Relaxed surfaces of Pt23Ti3Mg2 (P4mm)

Miller indices refer to the conventional cell with roughly a = 3.9 Å, c = 27.6 Å. A slab's termination, or an adsorbate's site, needn't be the most stable one. Unless it was free, the lattice is the bulk crystal's, which may come from another functional.

A (117) slab (8 Mg, 92 Pt and 12 Ti atoms), relaxed in RPBE with the first 56 atoms held:
112
Lattice="5.6232 0 0 2.8116 34.1534 0 0 0 21.686" pbc="T T F"
Pt 1.406 12.172 9.648
Pt 4.217 12.172 9.648
Pt 4.217 26.81 9.648
Pt 7.029 26.81 9.648
Pt 2.812 0.038 9.693
Ti 5.623 0.068 9.714
Pt 1.406 2.437 9.664
Pt 4.217 2.437 9.664
Mg 2.812 4.915 9.691
Pt 5.623 4.905 9.684
Pt 1.406 7.385 9.712
Pt 4.217 7.385 9.712
Pt 2.812 9.78 9.681
Ti 5.623 9.767 9.672
Mg 2.812 14.649 9.674
Pt 5.623 14.635 9.664
Pt 1.406 17.071 9.662
Pt 4.217 17.071 9.662
Pt 2.812 19.496 9.651
Pt 5.623 19.603 9.727
Pt 4.217 22.057 9.737
Pt 7.029 22.057 9.737
Pt 2.812 24.436 9.695
Ti 5.623 24.425 9.687
Pt 5.623 29.264 9.658
Pt 2.812 29.365 9.73
Pt 4.217 31.82 9.74
Pt 7.029 31.82 9.74
Pt 1.406 10.552 11.946
Pt 4.217 10.552 11.946
Pt 5.623 17.875 11.949
Pt 4.217 25.19 11.946
Pt 7.029 25.19 11.946
Pt 1.406 0.817 11.962
Pt 4.217 0.817 11.962
Pt 2.812 3.285 11.982
Mg 5.623 3.295 11.989
Pt 1.406 5.765 12.01
Pt 4.217 5.765 12.01
Ti 2.812 8.147 11.97
Pt 5.623 8.159 11.979
Pt 2.812 13.015 11.962
Mg 5.623 13.029 11.972
Pt 1.406 15.451 11.96
Pt 4.217 15.451 11.96
Pt 2.812 17.983 12.025
Pt 4.217 20.437 12.035
Pt 7.029 20.437 12.035
Ti 2.812 22.805 11.985
Pt 5.623 22.816 11.992
Pt 2.812 27.643 11.956
Pt 5.623 27.745 12.028
Pt 4.217 30.2 12.038
Pt 7.029 30.2 12.038
Pt 2.812 32.572 11.991
Ti 5.623 32.602 12.012
Mg 5.623 6.515 7.245
Mg 5.623 16.293 7.225
Pt 5.623 1.574 7.411
Pt 1.441 4.031 7.402
Pt 4.182 4.031 7.402
Pt 1.381 9.039 7.426
Pt 4.242 9.039 7.426
Pt 5.623 11.377 7.38
Pt 1.443 13.803 7.39
Pt 4.181 13.803 7.39
Pt 2.812 16.236 7.393
Pt 4.235 18.723 7.4
Pt 7.011 18.723 7.4
Pt 5.623 21.136 7.352
Pt 2.812 21.217 7.449
Pt 4.238 23.652 7.414
Pt 7.008 23.652 7.414
Pt 5.623 25.982 7.393
Pt 4.183 28.418 7.38
Pt 7.064 28.418 7.38
Pt 2.812 30.861 7.369
Pt 4.194 33.404 7.426
Pt 7.052 33.404 7.426
Ti 2.812 1.672 7.523
Pt 2.812 6.483 7.452
Ti 2.812 11.397 7.504
Ti 2.812 26.097 7.499
Pt 5.623 30.964 7.458
Pt 5.623 1.703 14.22
Ti 5.623 6.526 14.154
Pt 1.428 8.923 14.227
Pt 4.195 8.923 14.227
Pt 5.623 11.48 14.195
Pt 2.812 16.302 14.235
Ti 5.623 21.147 14.181
Pt 5.623 26.03 14.228
Ti 2.812 30.904 14.188
Pt 1.375 4.151 14.267
Pt 4.249 4.151 14.267
Pt 2.812 6.592 14.273
Pt 1.378 13.908 14.259
Pt 4.246 13.908 14.259
Pt 5.623 16.386 14.331
Pt 4.254 18.824 14.294
Pt 6.992 18.824 14.294
Pt 2.812 21.274 14.289
Pt 4.195 23.598 14.269
Pt 7.051 23.598 14.269
Pt 2.812 26.13 14.321
Pt 4.179 28.565 14.3
Pt 7.068 28.565 14.3
Pt 5.623 30.973 14.31
Pt 4.238 33.306 14.254
Pt 7.009 33.306 14.254
Mg 2.812 1.667 14.433
Mg 2.812 11.46 14.411

A (117) slab (8 Mg, 92 Pt and 12 Ti atoms), relaxed in RPBE with the first 56 atoms held:
112
Lattice="5.6232 0 0 2.8116 34.1534 0 0 0 21.686" pbc="T T F"
Mg 5.623 6.515 5.995
Mg 5.623 16.293 5.975
Pt 5.623 11.377 6.13
Pt 1.443 13.803 6.14
Pt 4.181 13.803 6.14
Pt 2.812 16.236 6.143
Pt 5.623 21.136 6.102
Pt 5.623 25.982 6.143
Pt 4.183 28.418 6.13
Pt 7.064 28.418 6.13
Pt 2.812 30.861 6.119
Pt 5.623 1.574 6.161
Pt 1.441 4.031 6.152
Pt 4.182 4.031 6.152
Pt 2.812 6.483 6.202
Pt 1.381 9.039 6.176
Pt 4.242 9.039 6.176
Pt 4.235 18.723 6.15
Pt 7.011 18.723 6.15
Pt 2.812 21.217 6.199
Pt 4.238 23.652 6.164
Pt 7.008 23.652 6.164
Ti 2.812 26.097 6.249
Pt 5.623 30.964 6.208
Pt 4.194 33.404 6.176
Pt 7.052 33.404 6.176
Ti 2.812 1.672 6.273
Ti 2.812 11.397 6.254
Pt 2.812 0.038 8.443
Pt 1.406 2.437 8.414
Pt 4.217 2.437 8.414
Mg 2.812 4.915 8.441
Pt 5.623 4.905 8.434
Pt 2.812 9.78 8.431
Ti 5.623 9.767 8.422
Pt 1.406 12.172 8.398
Pt 4.217 12.172 8.398
Mg 2.812 14.649 8.424
Pt 5.623 14.635 8.414
Pt 1.406 17.071 8.412
Pt 4.217 17.071 8.412
Pt 2.812 19.496 8.401
Pt 2.812 24.436 8.445
Ti 5.623 24.425 8.437
Pt 4.217 26.81 8.398
Pt 7.029 26.81 8.398
Pt 5.623 29.264 8.408
Ti 5.623 0.068 8.464
Pt 1.406 7.385 8.462
Pt 4.217 7.385 8.462
Pt 5.623 19.603 8.477
Pt 4.217 22.057 8.487
Pt 7.029 22.057 8.487
Pt 2.812 29.365 8.48
Pt 4.217 31.82 8.49
Pt 7.029 31.82 8.49
Pt 1.418 0.818 10.723
Pt 4.206 0.818 10.723
Pt 1.411 5.778 10.748
Pt 4.212 5.778 10.748
Pt 5.623 8.183 10.716
Pt 1.414 10.569 10.699
Pt 4.209 10.569 10.699
Pt 2.812 13.016 10.737
Mg 5.623 13.075 10.735
Pt 1.406 15.485 10.657
Pt 4.217 15.485 10.657
Pt 5.623 17.921 10.678
Pt 2.812 18.017 10.721
Pt 4.213 25.205 10.668
Pt 7.034 25.205 10.668
Pt 2.812 27.656 10.697
Pt 5.623 27.76 10.721
Pt 2.812 32.596 10.73
Pt 2.812 3.269 10.755
Mg 5.623 3.312 10.754
Pt 4.214 20.467 10.774
Pt 7.033 20.467 10.774
Pt 5.623 22.842 10.759
Pt 4.219 30.213 10.773
Pt 7.027 30.213 10.773
Ti 2.812 8.159 10.867
Ti 2.812 22.817 10.866
Ti 5.623 32.574 10.887
Ti 5.623 6.534 12.892
Pt 5.623 11.512 12.944
Pt 2.812 16.335 12.94
Ti 5.623 21.163 12.926
Ti 2.812 30.909 12.929
Pt 5.623 1.713 12.975
Pt 1.373 4.167 13.019
Pt 4.25 4.167 13.019
Pt 1.42 8.943 13.009
Pt 4.204 8.943 13.009
Pt 1.378 13.95 12.991
Pt 4.245 13.95 12.991
Pt 5.623 16.411 13.044
Pt 4.251 18.843 13.022
Pt 6.995 18.843 13.022
Pt 4.198 23.627 13.042
Pt 7.049 23.627 13.042
Pt 5.623 26.055 12.951
Pt 4.183 28.57 13.027
Pt 7.064 28.57 13.027
Pt 4.23 33.313 13.036
Pt 7.016 33.313 13.036
Pt 2.812 6.598 13.054
Pt 2.812 21.287 13.072
Pt 2.812 26.143 13.055
Pt 5.623 30.971 13.08
Mg 2.812 1.674 13.196
Mg 2.812 11.483 13.169

A (117) slab with H added as an adsorbate (1 H, 8 Mg, 92 Pt and 12 Ti atoms), relaxed in RPBE with the first 56 atoms held:
113
Lattice="5.6232 0 0 2.8116 34.1534 0 0 0 21.686" pbc="T T F"
Mg 5.623 6.515 5.995
Mg 5.623 16.293 5.975
Pt 5.623 11.377 6.13
Pt 1.443 13.803 6.14
Pt 4.181 13.803 6.14
Pt 2.812 16.236 6.143
Pt 5.623 21.136 6.102
Pt 5.623 25.982 6.143
Pt 4.183 28.418 6.13
Pt 7.064 28.418 6.13
Pt 2.812 30.861 6.119
Pt 5.623 1.574 6.161
Pt 1.441 4.031 6.152
Pt 4.182 4.031 6.152
Pt 2.812 6.483 6.202
Pt 1.381 9.039 6.176
Pt 4.242 9.039 6.176
Pt 4.235 18.723 6.15
Pt 7.011 18.723 6.15
Pt 2.812 21.217 6.199
Pt 4.238 23.652 6.164
Pt 7.008 23.652 6.164
Ti 2.812 26.097 6.249
Pt 5.623 30.964 6.208
Pt 4.194 33.404 6.176
Pt 7.052 33.404 6.176
Ti 2.812 1.672 6.273
Ti 2.812 11.397 6.254
Pt 2.812 0.038 8.443
Pt 1.406 2.437 8.414
Pt 4.217 2.437 8.414
Mg 2.812 4.915 8.441
Pt 5.623 4.905 8.434
Pt 2.812 9.78 8.431
Ti 5.623 9.767 8.422
Pt 1.406 12.172 8.398
Pt 4.217 12.172 8.398
Mg 2.812 14.649 8.424
Pt 5.623 14.635 8.414
Pt 1.406 17.071 8.412
Pt 4.217 17.071 8.412
Pt 2.812 19.496 8.401
Pt 2.812 24.436 8.445
Ti 5.623 24.425 8.437
Pt 4.217 26.81 8.398
Pt 7.029 26.81 8.398
Pt 5.623 29.264 8.408
Ti 5.623 0.068 8.464
Pt 1.406 7.385 8.462
Pt 4.217 7.385 8.462
Pt 5.623 19.603 8.477
Pt 4.217 22.057 8.487
Pt 7.029 22.057 8.487
Pt 2.812 29.365 8.48
Pt 4.217 31.82 8.49
Pt 7.029 31.82 8.49
Pt 1.414 0.813 10.719
Pt 4.21 0.819 10.729
Pt 4.206 5.77 10.745
Pt 5.622 8.176 10.713
Pt 1.413 10.562 10.699
Pt 4.205 10.561 10.699
Pt 2.81 13.008 10.74
Mg 5.622 13.071 10.734
Pt 1.407 15.482 10.657
Pt 4.215 15.483 10.657
Pt 5.623 17.913 10.678
Pt 2.811 18.017 10.719
Pt 4.214 25.197 10.667
Pt 7.034 25.198 10.667
Pt 2.814 27.645 10.696
Pt 5.626 27.763 10.718
Pt 2.815 32.59 10.73
Pt 2.802 3.272 10.755
Mg 5.622 3.301 10.785
Pt 1.399 5.759 10.752
Pt 4.215 20.463 10.777
Pt 7.031 20.463 10.777
Pt 5.623 22.838 10.761
Pt 4.222 30.206 10.776
Pt 7.03 30.206 10.774
Ti 2.802 8.146 10.867
Ti 2.812 22.813 10.868
Ti 5.626 32.575 10.884
Ti 5.606 6.536 12.892
Pt 5.62 11.506 12.94
Pt 2.81 16.332 12.94
Ti 5.622 21.159 12.928
Pt 5.624 26.048 12.944
Ti 2.815 30.899 12.926
Pt 5.597 1.697 13.028
Pt 4.22 4.179 13.022
Pt 2.79 6.591 13.04
Pt 1.406 8.936 13.008
Pt 4.197 8.928 13.005
Pt 1.376 13.947 12.99
Pt 4.242 13.947 12.99
Pt 5.622 16.406 13.05
Pt 4.249 18.839 13.027
Pt 6.996 18.838 13.026
Pt 4.197 23.624 13.047
Pt 7.051 23.626 13.046
Pt 4.187 28.561 13.031
Pt 7.068 28.558 13.031
Pt 4.237 33.289 13.032
Pt 7.021 33.305 13.028
Pt 1.345 4.184 13.085
Pt 2.811 21.282 13.073
Pt 2.814 26.141 13.063
Pt 5.636 30.958 13.082
Mg 2.803 1.665 13.172
Mg 2.809 11.475 13.167
H 0.779 2.836 14.126

A (117) slab with H added as an adsorbate (1 H, 8 Mg, 92 Pt and 12 Ti atoms), relaxed in RPBE with the first 56 atoms held:
113
Lattice="5.6232 0 0 2.8116 34.1534 0 0 0 21.686" pbc="T T F"
Mg 2.812 1.667 6.003
Mg 2.812 11.46 6.025
Pt 5.623 16.386 6.105
Pt 4.254 18.824 6.142
Pt 6.992 18.824 6.142
Pt 2.812 21.274 6.147
Pt 2.812 26.13 6.115
Pt 4.179 28.565 6.136
Pt 7.068 28.565 6.136
Pt 5.623 30.973 6.126
Pt 5.623 1.703 6.216
Pt 1.375 4.151 6.169
Pt 4.249 4.151 6.169
Pt 2.812 6.592 6.163
Pt 1.428 8.923 6.209
Pt 4.195 8.923 6.209
Pt 5.623 11.48 6.241
Pt 1.378 13.908 6.177
Pt 4.246 13.908 6.177
Pt 2.812 16.302 6.201
Pt 4.195 23.598 6.167
Pt 7.051 23.598 6.167
Pt 5.623 26.03 6.208
Ti 2.812 30.904 6.248
Pt 4.238 33.306 6.182
Pt 7.009 33.306 6.182
Ti 5.623 6.526 6.283
Ti 5.623 21.147 6.255
Mg 5.623 3.295 8.447
Pt 1.406 5.765 8.426
Pt 4.217 5.765 8.426
Pt 2.812 17.983 8.411
Pt 4.217 20.437 8.401
Pt 7.029 20.437 8.401
Pt 5.623 22.816 8.444
Pt 5.623 27.745 8.408
Pt 4.217 30.2 8.398
Pt 7.029 30.2 8.398
Pt 2.812 32.572 8.445
Ti 5.623 32.602 8.424
Pt 1.406 0.817 8.474
Pt 4.217 0.817 8.474
Pt 2.812 3.285 8.454
Ti 2.812 8.147 8.466
Pt 5.623 8.159 8.457
Pt 1.406 10.552 8.49
Pt 4.217 10.552 8.49
Pt 2.812 13.015 8.474
Mg 5.623 13.029 8.464
Pt 1.406 15.451 8.476
Pt 4.217 15.451 8.476
Pt 5.623 17.875 8.487
Ti 2.812 22.805 8.452
Pt 4.217 25.19 8.49
Pt 7.029 25.19 8.49
Pt 2.812 27.643 8.48
Pt 2.814 0.019 10.748
Pt 1.4 7.38 10.728
Pt 4.225 7.372 10.738
Pt 2.81 9.77 10.745
Pt 2.812 19.483 10.704
Pt 5.623 19.605 10.701
Pt 4.225 22.053 10.674
Pt 7.021 22.053 10.674
Pt 5.625 29.233 10.723
Pt 2.813 29.353 10.697
Pt 4.215 31.803 10.662
Pt 7.037 31.803 10.664
Pt 1.412 2.432 10.77
Pt 4.231 2.423 10.763
Mg 2.813 4.891 10.799
Pt 5.633 4.91 10.77
Pt 1.398 12.17 10.776
Pt 4.218 12.171 10.774
Pt 5.621 14.634 10.769
Mg 2.81 14.651 10.768
Pt 4.231 17.056 10.767
Pt 7.015 17.056 10.767
Pt 2.812 24.413 10.753
Pt 4.218 26.79 10.778
Pt 7.031 26.79 10.779
Ti 0.008 0.049 10.86
Ti 5.619 9.771 10.894
Ti 5.624 24.428 10.876
Ti 2.83 1.654 12.907
Ti 2.807 11.413 12.921
Ti 2.815 26.085 12.932
Pt 5.63 30.938 12.941
Pt 5.643 1.564 13.049
Pt 4.211 3.992 13.045
Pt 2.843 6.481 13.043
Pt 4.228 9.036 13.034
Pt 1.386 9.054 13.036
Pt 1.44 13.805 13.042
Pt 4.175 13.809 13.042
Pt 2.811 16.244 13.036
Pt 4.227 18.727 13.006
Pt 7.019 18.727 13.005
Pt 2.812 21.202 12.953
Pt 4.237 23.633 13.049
Pt 7.011 23.632 13.049
Pt 4.189 28.409 13.04
Pt 7.063 28.41 13.039
Pt 4.208 33.371 13.029
Pt 7.058 33.378 13.028
Pt 1.468 3.987 13.106
Pt 5.609 11.389 13.077
Pt 5.623 21.126 13.078
Pt 5.625 25.982 13.073
Pt 2.818 30.838 13.056
Mg 5.635 6.511 13.173
Mg 5.623 16.294 13.212
H 2.023 5.35 14.142

A (117) slab with H added as an adsorbate (1 H, 8 Mg, 92 Pt and 12 Ti atoms), relaxed in RPBE with the first 56 atoms held:
113
Lattice="5.6232 0 0 2.8116 34.1534 0 0 0 21.686" pbc="T T F"
Mg 5.623 6.515 5.995
Mg 5.623 16.293 5.975
Pt 5.623 11.377 6.13
Pt 1.443 13.803 6.14
Pt 4.181 13.803 6.14
Pt 2.812 16.236 6.143
Pt 5.623 21.136 6.102
Pt 5.623 25.982 6.143
Pt 4.183 28.418 6.13
Pt 7.064 28.418 6.13
Pt 2.812 30.861 6.119
Pt 5.623 1.574 6.161
Pt 1.441 4.031 6.152
Pt 4.182 4.031 6.152
Pt 2.812 6.483 6.202
Pt 1.381 9.039 6.176
Pt 4.242 9.039 6.176
Pt 4.235 18.723 6.15
Pt 7.011 18.723 6.15
Pt 2.812 21.217 6.199
Pt 4.238 23.652 6.164
Pt 7.008 23.652 6.164
Ti 2.812 26.097 6.249
Pt 5.623 30.964 6.208
Pt 4.194 33.404 6.176
Pt 7.052 33.404 6.176
Ti 2.812 1.672 6.273
Ti 2.812 11.397 6.254
Pt 2.812 0.038 8.443
Pt 1.406 2.437 8.414
Pt 4.217 2.437 8.414
Mg 2.812 4.915 8.441
Pt 5.623 4.905 8.434
Pt 2.812 9.78 8.431
Ti 5.623 9.767 8.422
Pt 1.406 12.172 8.398
Pt 4.217 12.172 8.398
Mg 2.812 14.649 8.424
Pt 5.623 14.635 8.414
Pt 1.406 17.071 8.412
Pt 4.217 17.071 8.412
Pt 2.812 19.496 8.401
Pt 2.812 24.436 8.445
Ti 5.623 24.425 8.437
Pt 4.217 26.81 8.398
Pt 7.029 26.81 8.398
Pt 5.623 29.264 8.408
Ti 5.623 0.068 8.464
Pt 1.406 7.385 8.462
Pt 4.217 7.385 8.462
Pt 5.623 19.603 8.477
Pt 4.217 22.057 8.487
Pt 7.029 22.057 8.487
Pt 2.812 29.365 8.48
Pt 4.217 31.82 8.49
Pt 7.029 31.82 8.49
Pt 1.408 0.835 10.729
Pt 4.215 0.835 10.729
Pt 1.411 5.773 10.745
Pt 4.213 5.773 10.745
Pt 5.623 8.183 10.715
Pt 1.415 10.566 10.699
Pt 4.208 10.566 10.699
Pt 2.812 13.012 10.739
Mg 5.623 13.074 10.734
Pt 1.408 15.484 10.657
Pt 4.215 15.484 10.657
Pt 5.623 17.914 10.679
Pt 2.812 18.018 10.72
Pt 4.213 25.199 10.667
Pt 7.033 25.199 10.667
Pt 2.812 27.647 10.695
Pt 5.623 27.765 10.717
Pt 2.812 32.603 10.731
Pt 2.812 3.272 10.759
Mg 5.623 3.306 10.766
Pt 4.215 20.464 10.778
Pt 7.032 20.464 10.778
Pt 5.623 22.839 10.76
Pt 4.218 30.212 10.774
Pt 7.028 30.212 10.774
Ti 2.812 8.156 10.867
Ti 2.812 22.815 10.868
Ti 5.623 32.585 10.886
Ti 5.623 6.531 12.891
Pt 5.623 11.51 12.941
Pt 2.812 16.334 12.941
Ti 5.623 21.16 12.928
Pt 5.623 26.05 12.944
Ti 2.812 30.906 12.924
Pt 1.365 4.182 13.016
Pt 4.258 4.182 13.016
Pt 2.812 6.598 13.045
Pt 1.417 8.938 13.008
Pt 4.206 8.938 13.008
Pt 1.378 13.949 12.99
Pt 4.245 13.949 12.99
Pt 5.623 16.408 13.05
Pt 4.25 18.84 13.027
Pt 6.997 18.84 13.027
Pt 4.196 23.626 13.045
Pt 7.05 23.626 13.045
Pt 4.181 28.56 13.028
Pt 7.065 28.56 13.028
Pt 4.235 33.296 13.032
Pt 7.012 33.296 13.032
Pt 5.623 1.697 13.062
Pt 2.812 21.284 13.074
Pt 2.812 26.144 13.062
Pt 5.623 30.954 13.08
Mg 2.812 1.666 13.199
Mg 2.812 11.479 13.167
H 5.623 2.144 14.585

A (117) slab with OH added as an adsorbate (1 H, 8 Mg, 1 O, 92 Pt and 12 Ti atoms), relaxed in RPBE with the first 56 atoms held:
114
Lattice="5.6232 0 0 2.8116 34.1534 0 0 0 21.686" pbc="T T F"
Mg 2.812 1.667 6.003
Mg 2.812 11.46 6.025
Pt 5.623 16.386 6.105
Pt 4.254 18.824 6.142
Pt 6.992 18.824 6.142
Pt 2.812 21.274 6.147
Pt 2.812 26.13 6.115
Pt 4.179 28.565 6.136
Pt 7.068 28.565 6.136
Pt 5.623 30.973 6.126
Pt 5.623 1.703 6.216
Pt 1.375 4.151 6.169
Pt 4.249 4.151 6.169
Pt 2.812 6.592 6.163
Pt 1.428 8.923 6.209
Pt 4.195 8.923 6.209
Pt 5.623 11.48 6.241
Pt 1.378 13.908 6.177
Pt 4.246 13.908 6.177
Pt 2.812 16.302 6.201
Pt 4.195 23.598 6.167
Pt 7.051 23.598 6.167
Pt 5.623 26.03 6.208
Ti 2.812 30.904 6.248
Pt 4.238 33.306 6.182
Pt 7.009 33.306 6.182
Ti 5.623 6.526 6.283
Ti 5.623 21.147 6.255
Mg 5.623 3.295 8.447
Pt 1.406 5.765 8.426
Pt 4.217 5.765 8.426
Pt 2.812 17.983 8.411
Pt 4.217 20.437 8.401
Pt 7.029 20.437 8.401
Pt 5.623 22.816 8.444
Pt 5.623 27.745 8.408
Pt 4.217 30.2 8.398
Pt 7.029 30.2 8.398
Pt 2.812 32.572 8.445
Ti 5.623 32.602 8.424
Pt 1.406 0.817 8.474
Pt 4.217 0.817 8.474
Pt 2.812 3.285 8.454
Ti 2.812 8.147 8.466
Pt 5.623 8.159 8.457
Pt 1.406 10.552 8.49
Pt 4.217 10.552 8.49
Pt 2.812 13.015 8.474
Mg 5.623 13.029 8.464
Pt 1.406 15.451 8.476
Pt 4.217 15.451 8.476
Pt 5.623 17.875 8.487
Ti 2.812 22.805 8.452
Pt 4.217 25.19 8.49
Pt 7.029 25.19 8.49
Pt 2.812 27.643 8.48
Pt 1.397 7.371 10.724
Pt 4.225 7.371 10.724
Pt 2.812 9.774 10.727
Pt 2.812 19.486 10.704
Pt 5.623 19.61 10.701
Pt 4.225 22.054 10.674
Pt 7.021 22.054 10.674
Pt 5.623 29.232 10.724
Pt 2.812 29.353 10.698
Pt 4.212 31.801 10.663
Pt 7.034 31.8 10.664
Pt 2.812 0.015 10.751
Pt 1.399 2.416 10.765
Pt 4.224 2.416 10.765
Mg 2.81 4.878 10.768
Pt 5.622 4.911 10.77
Pt 1.421 12.167 10.783
Pt 4.212 12.171 10.767
Pt 5.623 14.629 10.76
Mg 2.811 14.66 10.75
Pt 4.233 17.062 10.761
Pt 7.013 17.063 10.76
Pt 2.811 24.414 10.753
Pt 4.217 26.791 10.778
Pt 7.029 26.79 10.779
Ti 5.623 0.039 10.865
Ti 5.621 9.794 10.853
Ti 5.623 24.43 10.876
Ti 2.812 1.664 12.906
Ti 2.812 26.085 12.932
Pt 5.624 30.937 12.943
Pt 1.441 4.008 13.041
Pt 4.18 4.009 13.042
Pt 2.81 6.472 12.983
Pt 1.383 9.017 12.998
Pt 4.227 9.02 13.001
Pt 5.612 11.382 13.021
Pt 1.437 13.83 13.01
Pt 4.179 13.831 13.008
Pt 2.809 16.262 13.02
Pt 4.227 18.731 13.007
Pt 7.017 18.732 13.006
Pt 2.811 21.206 12.953
Pt 4.186 28.41 13.04
Pt 7.061 28.41 13.04
Pt 4.197 33.372 13.031
Pt 7.051 33.37 13.031
Pt 5.621 1.563 13.06
Pt 5.622 21.131 13.078
Pt 4.235 23.635 13.05
Pt 7.01 23.636 13.05
Pt 5.623 25.984 13.073
Pt 2.812 30.837 13.059
Mg 5.621 6.502 13.192
Mg 5.621 16.299 13.2
Ti 2.807 11.4 13.349
O 2.747 11.45 15.153
H 2.105 11.742 15.817

A (117) slab with OH added as an adsorbate (1 H, 8 Mg, 1 O, 92 Pt and 12 Ti atoms), relaxed in RPBE with the first 56 atoms held:
114
Lattice="5.6232 0 0 2.8116 34.1534 0 0 0 21.686" pbc="T T F"
Mg 5.623 6.515 5.995
Mg 5.623 16.293 5.975
Pt 5.623 11.377 6.13
Pt 1.443 13.803 6.14
Pt 4.181 13.803 6.14
Pt 2.812 16.236 6.143
Pt 5.623 21.136 6.102
Pt 5.623 25.982 6.143
Pt 4.183 28.418 6.13
Pt 7.064 28.418 6.13
Pt 2.812 30.861 6.119
Pt 5.623 1.574 6.161
Pt 1.441 4.031 6.152
Pt 4.182 4.031 6.152
Pt 2.812 6.483 6.202
Pt 1.381 9.039 6.176
Pt 4.242 9.039 6.176
Pt 4.235 18.723 6.15
Pt 7.011 18.723 6.15
Pt 2.812 21.217 6.199
Pt 4.238 23.652 6.164
Pt 7.008 23.652 6.164
Ti 2.812 26.097 6.249
Pt 5.623 30.964 6.208
Pt 4.194 33.404 6.176
Pt 7.052 33.404 6.176
Ti 2.812 1.672 6.273
Ti 2.812 11.397 6.254
Pt 2.812 0.038 8.443
Pt 1.406 2.437 8.414
Pt 4.217 2.437 8.414
Mg 2.812 4.915 8.441
Pt 5.623 4.905 8.434
Pt 2.812 9.78 8.431
Ti 5.623 9.767 8.422
Pt 1.406 12.172 8.398
Pt 4.217 12.172 8.398
Mg 2.812 14.649 8.424
Pt 5.623 14.635 8.414
Pt 1.406 17.071 8.412
Pt 4.217 17.071 8.412
Pt 2.812 19.496 8.401
Pt 2.812 24.436 8.445
Ti 5.623 24.425 8.437
Pt 4.217 26.81 8.398
Pt 7.029 26.81 8.398
Pt 5.623 29.264 8.408
Ti 5.623 0.068 8.464
Pt 1.406 7.385 8.462
Pt 4.217 7.385 8.462
Pt 5.623 19.603 8.477
Pt 4.217 22.057 8.487
Pt 7.029 22.057 8.487
Pt 2.812 29.365 8.48
Pt 4.217 31.82 8.49
Pt 7.029 31.82 8.49
Pt 1.419 0.8 10.719
Pt 4.203 0.801 10.719
Pt 2.81 3.263 10.742
Mg 5.621 3.295 10.737
Pt 1.401 5.771 10.739
Pt 5.625 8.173 10.701
Pt 1.411 10.571 10.691
Pt 4.21 10.57 10.691
Pt 2.81 13.015 10.738
Mg 5.622 13.078 10.733
Pt 1.406 15.486 10.658
Pt 4.215 15.486 10.658
Pt 5.622 17.914 10.679
Pt 2.81 18.017 10.72
Pt 4.212 25.197 10.667
Pt 7.032 25.197 10.667
Pt 2.811 27.643 10.696
Pt 5.622 27.761 10.718
Pt 2.811 32.584 10.732
Pt 4.23 5.778 10.757
Ti 2.809 8.141 10.823
Pt 4.213 20.463 10.778
Pt 7.03 20.463 10.778
Pt 5.622 22.837 10.761
Pt 4.217 30.201 10.777
Pt 7.027 30.201 10.776
Ti 2.811 22.813 10.868
Ti 5.622 32.556 10.886
Pt 5.621 11.511 12.938
Pt 2.81 16.333 12.943
Ti 5.621 21.158 12.928
Pt 5.621 26.045 12.946
Ti 2.809 30.894 12.93
Pt 5.62 1.68 12.963
Pt 1.373 4.128 12.982
Pt 4.235 4.126 12.984
Pt 2.797 6.593 12.99
Pt 1.414 8.955 12.972
Pt 4.197 8.956 12.969
Pt 1.376 13.95 12.992
Pt 4.243 13.95 12.991
Pt 4.248 18.839 13.028
Pt 6.995 18.839 13.027
Pt 4.195 23.623 13.047
Pt 7.049 23.624 13.047
Pt 4.18 28.553 13.032
Pt 7.062 28.553 13.032
Pt 4.228 33.292 13.04
Pt 7.014 33.291 13.04
Pt 5.621 16.408 13.052
Pt 2.809 21.281 13.074
Pt 2.81 26.138 13.065
Pt 5.621 30.951 13.081
Mg 2.808 1.651 13.184
Mg 2.809 11.485 13.159
Ti 5.613 6.528 13.304
O 5.544 6.502 15.11
H 4.841 6.4 15.769
